Relaxed structures: P21212 Pd7Se4(010) on P63/mmc BN(0001)

2 cells of Pd7Se4(010) on 14 of BN(0001), with [10-1] along [01-10]; the film is strained by +3.7% and −1.4% in the plane and −1.8% along its normal. The learned potential PET-MAD placed the film on the substrate, for up to three pairs of terminations. DFT then relaxed up to 6 Å on each side of the interface, with the rest of the substrate held and the rest of the film rigid, and the same atoms of each slab alone.

The interface (84 B, 84 N, 42 Pd and 24 Se atoms), relaxed in r2SCAN+rVV10:
234
Lattice="-7.5069 -4.3341 0 2.5023 -8.6682 0 0 0 46.08" pbc="T T F"
B -4.988 -11.557 6.549
N -4.988 -10.113 6.548
N -2.486 -10.113 6.548
B -3.737 -9.39 6.549
B -1.235 -9.39 6.549
N -6.239 -7.946 6.548
N -3.737 -7.946 6.548
N -1.235 -7.946 6.548
N 1.268 -7.946 6.548
B -4.988 -7.223 6.549
B -2.486 -7.223 6.549
B 0.017 -7.223 6.549
N -4.988 -5.779 6.548
N -2.486 -5.779 6.548
N 0.017 -5.779 6.548
B -6.239 -5.056 6.549
B -3.737 -5.056 6.549
B -1.235 -5.056 6.549
B 1.268 -5.056 6.549
N -6.239 -3.612 6.548
N -3.737 -3.611 6.548
N -1.235 -3.611 6.548
B -4.988 -2.889 6.549
B -2.486 -2.889 6.549
B 0.017 -2.889 6.549
N -2.486 -1.444 6.548
N 0.016 -1.444 6.548
B -1.234 -0.722 6.549
N -5.014 -11.567 9.872
B -5.014 -10.122 9.872
B -2.512 -10.122 9.872
N -3.763 -9.4 9.872
N -1.261 -9.4 9.872
B -6.265 -7.955 9.872
B -3.763 -7.955 9.872
B -1.261 -7.955 9.872
B 1.242 -7.955 9.872
N -5.014 -7.233 9.872
N -2.512 -7.233 9.872
N -0.01 -7.233 9.872
B -5.014 -5.788 9.872
B -2.512 -5.788 9.872
B -0.01 -5.788 9.872
N -6.266 -5.066 9.872
N -3.763 -5.066 9.872
N -1.261 -5.066 9.872
N 1.241 -5.066 9.872
B -6.265 -3.621 9.872
B -3.763 -3.621 9.872
B -1.261 -3.621 9.872
N -5.014 -2.899 9.872
N -2.512 -2.898 9.872
N -0.01 -2.898 9.872
B -2.512 -1.454 9.872
B -0.01 -1.454 9.872
N -1.261 -0.732 9.872
B -5.005 -11.558 13.24
N -5.005 -10.113 13.24
N -2.502 -10.113 13.24
B -3.753 -9.39 13.24
B -1.251 -9.39 13.24
N -6.256 -7.946 13.24
N -3.753 -7.946 13.24
N -1.251 -7.946 13.24
N 1.251 -7.946 13.24
B -5.005 -7.223 13.24
B -2.502 -7.223 13.24
B 0 -7.223 13.24
N -5.005 -5.779 13.24
N -2.502 -5.779 13.24
N 0 -5.779 13.24
B -6.256 -5.056 13.24
B -3.753 -5.056 13.24
B -1.251 -5.056 13.24
B 1.251 -5.056 13.24
N -6.256 -3.612 13.24
N -3.753 -3.612 13.24
N -1.251 -3.612 13.24
B -5.005 -2.889 13.24
B -2.502 -2.889 13.24
B 0 -2.889 13.24
N -2.502 -1.445 13.24
N 0 -1.445 13.24
B -1.251 -0.722 13.24
N -5.005 -11.558 16.476
B -5.005 -10.113 16.476
B -2.502 -10.113 16.476
N -3.753 -9.39 16.476
N -1.251 -9.39 16.476
B -6.256 -7.946 16.476
B -3.753 -7.946 16.476
B -1.251 -7.946 16.476
B 1.251 -7.946 16.476
N -5.005 -7.223 16.476
N -2.502 -7.223 16.476
N 0 -7.223 16.476
B -5.005 -5.779 16.476
B -2.502 -5.779 16.476
B 0 -5.779 16.476
N -6.256 -5.056 16.476
N -3.753 -5.056 16.476
N -1.251 -5.056 16.476
N 1.251 -5.056 16.476
B -6.256 -3.612 16.476
B -3.753 -3.612 16.476
B -1.251 -3.612 16.476
N -5.005 -2.889 16.476
N -2.502 -2.889 16.476
N 0 -2.889 16.476
B -2.502 -1.445 16.476
B 0 -1.445 16.476
N -1.251 -0.722 16.476
B -4.99 -11.556 19.795
N -4.99 -10.111 19.791
N -2.488 -10.111 19.794
B -3.739 -9.388 19.794
B -1.237 -9.388 19.797
N -6.242 -7.945 19.791
N -3.739 -7.943 19.795
N -1.237 -7.943 19.797
N 1.266 -7.944 19.795
B -4.991 -7.223 19.797
B -2.488 -7.221 19.797
B 0.015 -7.221 19.796
N -4.99 -5.778 19.8
N -2.489 -5.777 19.8
N 0.014 -5.776 19.793
B -6.241 -5.054 19.798
B -3.74 -5.053 19.8
B -1.238 -5.055 19.797
B 1.266 -5.055 19.791
N -6.241 -3.61 19.8
N -3.739 -3.608 19.798
N -1.236 -3.611 19.795
B -4.99 -2.887 19.797
B -2.487 -2.887 19.796
B 0.014 -2.887 19.795
N -2.488 -1.442 19.794
N 0.015 -1.442 19.799
B -1.237 -0.721 19.797
N -1.232 -9.402 23.018
B -6.238 -7.954 23.043
N -4.986 -7.229 23.029
N 1.27 -5.061 23.047
N -4.984 -11.562 23.093
B -4.988 -10.118 23.07
B -2.482 -10.118 23.068
N -3.736 -9.398 23.052
B -3.744 -7.953 23.08
B -1.224 -7.956 23.121
B 1.273 -7.95 23.085
N -2.488 -7.225 23.147
N 0.026 -7.227 23.073
B -4.975 -5.79 23.12
B -2.483 -5.775 23.126
B 0.022 -5.783 23.079
N -3.733 -5.059 23.121
N -1.231 -5.064 23.087
B -6.235 -3.607 23.146
B -3.734 -3.615 23.114
B -1.233 -3.622 23.085
N -4.984 -2.892 23.118
N -2.484 -2.895 23.076
N 0.018 -2.901 23.053
B -2.484 -1.451 23.057
B 0.011 -1.457 23.136
N -1.235 -0.726 23.078
N -6.234 -5.062 23.172
Pd -1.704 -7.803 25.459
Pd -6.678 -5.439 25.537
Pd -1.458 -2.674 25.984
Pd -3.991 -9.32 26.118
Se -5.286 -7.26 26.364
Se -0.271 -9.365 26.55
Se 1.527 -6.238 26.576
Se -3.129 -4.277 26.701
Pd -5.513 -3.206 26.799
Pd -0.789 -5.239 26.884
Pd 1.875 -8.537 27.388
Pd -3.179 -6.723 27.458
Pd 0.382 -2.833 27.925
Pd -2.152 -9.465 28.06
Se -1.101 -6.693 28.921
Se -6.036 -4.484 28.856
Pd 1.18 -5.613 28.981
Pd -3.73 -3.425 28.999
Pd 0.06 -8.825 29.45
Se -4.074 -8.987 29.48
Pd -4.968 -6.655 29.466
Se -1.487 -2.453 29.468
Pd -5.052 -12.033 30.364
Pd -2.583 -5.522 30.388
Pd -2.735 -10.572 30.835
Pd -0.233 -4.071 30.835
Se 1.081 -6.07 31.612
Se -3.924 -3.903 31.612
Se -1.041 -8.973 31.721
Pd -3.589 -7.889 31.709
Se -6.045 -6.806 31.721
Pd -1.087 -1.388 31.709
Pd -1.141 -6.571 32.516
Pd -6.145 -4.404 32.516
Pd -4.441 -10.319 33.017
Pd -1.938 -3.818 33.017
Se 1.849 -8.845 33.928
Se -3.156 -6.678 33.928
Pd -0.38 -9.904 34.023
Pd -5.384 -7.737 34.023
Se -2.609 -10.827 34.513
Pd 0.814 -6.646 34.474
Pd -4.19 -4.479 34.474
Se -0.107 -4.326 34.513
Pd -1.593 -7.798 35.398
Pd -6.597 -5.631 35.398
Pd -3.983 -9.248 35.843
Pd -1.481 -2.747 35.843
Se -0.269 -9.411 36.691
Se -5.273 -7.244 36.691
Pd -0.605 -5.442 36.715
Pd -5.61 -3.275 36.715
Se -5.588 -10.933 36.766
Se -3.085 -4.431 36.766
Pd -2.96 -6.811 37.576
Pd -0.458 -0.31 37.576
Pd -2.362 -9.486 38.017
Pd 0.14 -2.985 38.017
Pd 1.254 -5.497 38.854
Pd -3.75 -3.33 38.854
Se -0.954 -6.57 39.002
Se -5.959 -4.403 39.002
Pd -0.045 -8.809 39.249
Pd -5.05 -6.642 39.249
Se -4.142 -8.899 39.56
Se -1.64 -2.398 39.56

The strained slab of P21212 Pd7Se4(010) alone (42 Pd and 24 Se atoms), relaxed in r2SCAN+rVV10:
66
Lattice="-7.5069 -4.3341 0 2.5023 -8.6682 0 0 0 28" pbc="T T F"
Pd -1.596 -7.53 6.977
Pd -6.606 -5.371 6.972
Pd -3.864 -9.123 7.449
Pd -1.371 -2.622 7.449
Se -0.304 -9.346 7.749
Se -5.315 -7.188 7.742
Se -3.111 -4.208 8.049
Se -5.586 -10.724 8.054
Pd -3.254 -11.715 8.344
Pd -0.774 -5.204 8.355
Pd 1.796 -8.795 8.89
Pd -3.222 -6.618 8.879
Pd -2.084 -9.404 9.397
Pd 0.418 -2.908 9.396
Se -1.046 -6.698 10.302
Se -6.046 -4.53 10.307
Pd 1.269 -5.624 10.36
Pd -3.734 -3.455 10.366
Se -3.995 -8.99 10.881
Pd 0.052 -8.847 10.909
Pd -4.954 -6.682 10.907
Se -1.491 -2.487 10.881
Pd -5.054 -12.051 11.787
Pd -2.552 -5.552 11.787
Pd -2.722 -10.617 12.254
Pd -0.22 -4.115 12.254
Se 1.094 -6.114 13.03
Se -3.911 -3.947 13.03
Se -1.028 -9.017 13.14
Pd -3.576 -7.934 13.127
Se -6.032 -6.85 13.14
Pd -1.074 -1.433 13.127
Pd -1.127 -6.615 13.934
Pd -6.132 -4.448 13.934
Pd -4.428 -10.364 14.435
Pd -1.925 -3.863 14.435
Se 1.862 -8.89 15.347
Se -3.143 -6.723 15.347
Pd -0.367 -9.948 15.441
Pd -5.371 -7.781 15.441
Se -2.596 -10.871 15.932
Pd 0.827 -6.69 15.893
Pd -4.177 -4.523 15.893
Se -0.094 -4.37 15.932
Pd -1.58 -7.843 16.816
Pd -6.584 -5.676 16.816
Pd -3.97 -9.293 17.262
Pd -1.468 -2.792 17.262
Se -0.256 -9.455 18.11
Se -5.26 -7.288 18.11
Pd -0.592 -5.486 18.134
Pd -5.597 -3.319 18.134
Se -5.574 -10.977 18.185
Se -3.072 -4.476 18.185
Pd -2.947 -6.856 18.994
Pd -0.444 -0.355 18.994
Pd -2.349 -9.53 19.435
Pd 0.154 -3.029 19.435
Pd 1.267 -5.542 20.272
Pd -3.737 -3.375 20.272
Se -0.941 -6.614 20.42
Se -5.946 -4.447 20.42
Pd -0.032 -8.853 20.668
Pd -5.037 -6.686 20.668
Se -4.129 -8.944 20.979
Se -1.627 -2.442 20.979

The interface (84 B, 84 N, 42 Pd and 24 Se atoms), relaxed in r2SCAN+rVV10:
234
Lattice="-7.5069 -4.3341 0 2.5023 -8.6682 0 0 0 48" pbc="T T F"
B -4.988 -11.557 7.266
N -4.988 -10.113 7.265
N -2.486 -10.113 7.265
B -3.737 -9.39 7.266
B -1.235 -9.39 7.266
N -6.239 -7.946 7.265
N -3.737 -7.946 7.265
N -1.235 -7.946 7.265
N 1.268 -7.946 7.265
B -4.988 -7.223 7.266
B -2.486 -7.223 7.266
B 0.017 -7.223 7.266
N -4.988 -5.779 7.265
N -2.486 -5.779 7.265
N 0.017 -5.779 7.265
B -6.239 -5.056 7.266
B -3.737 -5.056 7.266
B -1.235 -5.056 7.266
B 1.268 -5.056 7.266
N -6.239 -3.612 7.265
N -3.737 -3.611 7.265
N -1.235 -3.611 7.265
B -4.988 -2.889 7.266
B -2.486 -2.889 7.266
B 0.017 -2.889 7.266
N -2.486 -1.444 7.265
N 0.016 -1.444 7.265
B -1.234 -0.722 7.266
N -5.014 -11.567 10.588
B -5.014 -10.122 10.589
B -2.512 -10.122 10.589
N -3.763 -9.4 10.588
N -1.261 -9.4 10.588
B -6.265 -7.955 10.589
B -3.763 -7.955 10.589
B -1.261 -7.955 10.589
B 1.242 -7.955 10.589
N -5.014 -7.233 10.588
N -2.512 -7.233 10.588
N -0.01 -7.233 10.588
B -5.014 -5.788 10.589
B -2.512 -5.788 10.589
B -0.01 -5.788 10.589
N -6.266 -5.066 10.588
N -3.763 -5.066 10.588
N -1.261 -5.066 10.588
N 1.241 -5.066 10.588
B -6.265 -3.621 10.589
B -3.763 -3.621 10.589
B -1.261 -3.621 10.589
N -5.014 -2.899 10.588
N -2.512 -2.898 10.588
N -0.01 -2.898 10.588
B -2.512 -1.454 10.589
B -0.01 -1.454 10.589
N -1.261 -0.732 10.588
B -5.005 -11.558 13.957
N -5.005 -10.113 13.957
N -2.502 -10.113 13.957
B -3.753 -9.39 13.957
B -1.251 -9.39 13.957
N -6.256 -7.946 13.957
N -3.753 -7.946 13.957
N -1.251 -7.946 13.957
N 1.251 -7.946 13.957
B -5.005 -7.223 13.957
B -2.502 -7.223 13.957
B 0 -7.223 13.957
N -5.005 -5.779 13.957
N -2.502 -5.779 13.957
N 0 -5.779 13.957
B -6.256 -5.056 13.957
B -3.753 -5.056 13.957
B -1.251 -5.056 13.957
B 1.251 -5.056 13.957
N -6.256 -3.612 13.957
N -3.753 -3.612 13.957
N -1.251 -3.612 13.957
B -5.005 -2.889 13.957
B -2.502 -2.889 13.957
B 0 -2.889 13.957
N -2.502 -1.445 13.957
N 0 -1.445 13.957
B -1.251 -0.722 13.957
N -5.005 -11.558 17.193
B -5.005 -10.113 17.193
B -2.502 -10.113 17.193
N -3.753 -9.39 17.193
N -1.251 -9.39 17.193
B -6.256 -7.946 17.193
B -3.753 -7.946 17.193
B -1.251 -7.946 17.193
B 1.251 -7.946 17.193
N -5.005 -7.223 17.193
N -2.502 -7.223 17.193
N 0 -7.223 17.193
B -5.005 -5.779 17.193
B -2.502 -5.779 17.193
B 0 -5.779 17.193
N -6.256 -5.056 17.193
N -3.753 -5.056 17.193
N -1.251 -5.056 17.193
N 1.251 -5.056 17.193
B -6.256 -3.612 17.193
B -3.753 -3.612 17.193
B -1.251 -3.612 17.193
N -5.005 -2.889 17.193
N -2.502 -2.889 17.193
N 0 -2.889 17.193
B -2.502 -1.445 17.193
B 0 -1.445 17.193
N -1.251 -0.722 17.193
N -3.753 -12.272 20.522
B -5.003 -11.55 20.522
B -2.502 -11.55 20.525
N -5.003 -10.105 20.524
N -2.501 -10.105 20.524
N 0.001 -10.105 20.529
B -3.752 -9.382 20.523
B -1.25 -9.383 20.524
B 1.252 -9.383 20.524
N -6.254 -7.938 20.527
N -3.751 -7.938 20.522
N -1.25 -7.938 20.52
N 1.252 -7.938 20.521
B -5.003 -7.215 20.524
B -2.5 -7.215 20.521
B 0.001 -7.215 20.522
N -5.004 -5.771 20.523
N -2.5 -5.771 20.522
N 0.002 -5.77 20.522
B -6.255 -5.049 20.523
B -3.752 -5.049 20.524
B -1.249 -5.048 20.524
B 1.253 -5.048 20.523
N -3.753 -3.604 20.527
N -1.25 -3.603 20.529
B -2.501 -2.882 20.527
B 0.001 -2.882 20.527
N 0.001 -1.437 20.525
B -3.764 -12.274 23.818
N -5.015 -11.55 23.827
N -2.515 -11.549 23.822
B -5.012 -10.106 23.84
B -2.512 -10.105 23.842
N -3.763 -9.382 23.83
B -3.762 -7.937 23.838
B -1.261 -7.938 23.81
B 1.239 -7.936 23.814
N -2.511 -7.215 23.818
N -0.01 -7.216 23.753
B -5.017 -5.771 23.818
B -2.513 -5.771 23.827
B -0.012 -5.773 23.825
N -6.269 -5.051 23.795
N -3.765 -5.048 23.813
N -1.262 -5.049 23.845
B -0.012 -10.101 23.902
N -1.261 -9.382 23.855
N 1.24 -9.381 23.873
B -6.266 -7.936 23.865
N -5.015 -7.216 23.85
N 1.242 -5.049 23.866
B -3.77 -3.606 23.864
B -1.258 -3.607 23.897
N -0.011 -2.882 23.866
B -0.01 -1.437 23.852
N -2.515 -2.883 23.953
Se -0.132 -6.592 26.898
Se -5.075 -4.383 26.896
Pd -5.428 -9.843 27.043
Pd -2.855 -3.299 27.03
Se -3.202 -8.845 27.299
Se -0.628 -2.324 27.308
Pd 0.828 -8.748 27.463
Pd -4.175 -6.566 27.462
Pd -4.213 -11.974 28.299
Pd -1.723 -5.466 28.306
Pd -1.945 -10.475 28.705
Pd 0.563 -3.984 28.728
Se -5.626 -10.332 29.531
Se -3.118 -3.803 29.517
Se -0.252 -8.931 29.648
Pd -2.812 -7.849 29.633
Pd -0.295 -1.345 29.64
Se -5.246 -6.762 29.653
Pd -0.328 -6.527 30.441
Pd -5.323 -4.351 30.441
Pd -3.641 -10.316 30.906
Pd -1.142 -3.814 30.907
Se -2.353 -6.7 31.83
Se -7.358 -4.533 31.83
Pd -4.582 -7.759 31.924
Pd -2.08 -1.258 31.924
Se -1.807 -10.849 32.414
Pd 1.617 -6.668 32.375
Pd -3.388 -4.501 32.375
Se 0.695 -4.348 32.414
Pd -0.787 -7.802 33.306
Pd -5.791 -5.635 33.306
Pd -3.129 -9.273 33.79
Pd -0.627 -2.772 33.79
Se 0.57 -9.44 34.565
Se -4.435 -7.273 34.565
Se -4.821 -10.87 34.68
Pd 0.234 -5.449 34.663
Se -2.319 -4.369 34.68
Pd -4.771 -3.282 34.663
Pd -2.214 -6.77 35.474
Pd -7.218 -4.603 35.474
Pd -1.42 -9.491 35.931
Pd -6.424 -7.324 35.931
Pd -5.441 -9.88 36.892
Se -0.208 -6.579 36.882
Se -5.213 -4.412 36.882
Pd -2.939 -3.379 36.892
Se -3.217 -8.968 37.429
Se -0.715 -2.467 37.429
Pd 0.805 -8.794 37.456
Pd -4.2 -6.627 37.456
Pd -4.268 -11.896 38.349
Pd -1.765 -5.394 38.349
Pd -1.651 -10.453 38.73
Pd 0.852 -3.951 38.73
Pd -2.635 -7.841 39.58
Pd -0.133 -1.34 39.58
Se -5.542 -10.293 39.741
Se -3.039 -3.792 39.741
Se -0.058 -8.838 39.805
Se -5.062 -6.67 39.805
Pd -0.311 -6.478 40.298
Pd -5.315 -4.311 40.298
Pd -3.395 -10.314 40.711
Pd -0.893 -3.813 40.711

The strained slab of P21212 Pd7Se4(010) alone (42 Pd and 24 Se atoms), relaxed in r2SCAN+rVV10:
66
Lattice="-7.5069 -4.3341 0 2.5023 -8.6682 0 0 0 28" pbc="T T F"
Se -0.098 -6.596 7.045
Se -5.103 -4.43 7.046
Pd -5.41 -9.857 7.34
Pd -2.909 -3.357 7.341
Se -3.195 -8.862 7.58
Se -0.694 -2.361 7.58
Pd 0.825 -8.749 7.717
Pd -4.181 -6.584 7.716
Pd -4.2 -12.019 8.529
Pd -1.698 -5.519 8.529
Pd -1.954 -10.509 8.985
Pd 0.548 -4.008 8.984
Se -5.612 -10.363 9.787
Se -3.11 -3.863 9.788
Se -0.251 -8.945 9.894
Pd -2.801 -7.862 9.895
Se -5.256 -6.778 9.894
Pd -0.298 -1.361 9.895
Pd -0.32 -6.543 10.688
Pd -5.325 -4.376 10.688
Pd -3.631 -10.332 11.167
Pd -1.129 -3.831 11.167
Se -2.344 -6.699 12.085
Se -7.349 -4.532 12.085
Pd -4.572 -7.758 12.18
Pd -2.07 -1.256 12.18
Pd 1.626 -6.666 12.631
Pd -3.378 -4.499 12.631
Se -1.797 -10.848 12.67
Se 0.705 -4.346 12.67
Pd -0.777 -7.801 13.561
Pd -5.782 -5.634 13.561
Pd -3.119 -9.272 14.045
Pd -0.617 -2.771 14.045
Se 0.579 -9.439 14.82
Se -4.426 -7.272 14.82
Se -4.812 -10.869 14.935
Pd 0.243 -5.448 14.918
Se -2.309 -4.368 14.935
Pd -4.761 -3.281 14.918
Pd -2.204 -6.769 15.729
Pd -7.209 -4.602 15.729
Pd -1.41 -9.49 16.186
Pd -6.415 -7.323 16.186
Pd -5.431 -9.879 17.147
Se -0.198 -6.577 17.138
Se -5.203 -4.41 17.138
Pd -2.929 -3.377 17.147
Se -3.208 -8.967 17.684
Pd 0.814 -8.793 17.711
Pd -4.19 -6.625 17.711
Se -0.705 -2.466 17.684
Pd -4.258 -11.894 18.605
Pd -1.756 -5.393 18.605
Pd -1.641 -10.451 18.985
Pd 0.861 -3.95 18.985
Pd -2.626 -7.84 19.835
Pd -0.123 -1.339 19.835
Se -5.532 -10.292 19.996
Se -3.03 -3.791 19.996
Se -0.048 -8.836 20.06
Se -5.053 -6.669 20.06
Pd -0.301 -6.476 20.554
Pd -5.306 -4.309 20.554
Pd -3.385 -10.313 20.966
Pd -0.883 -3.812 20.966
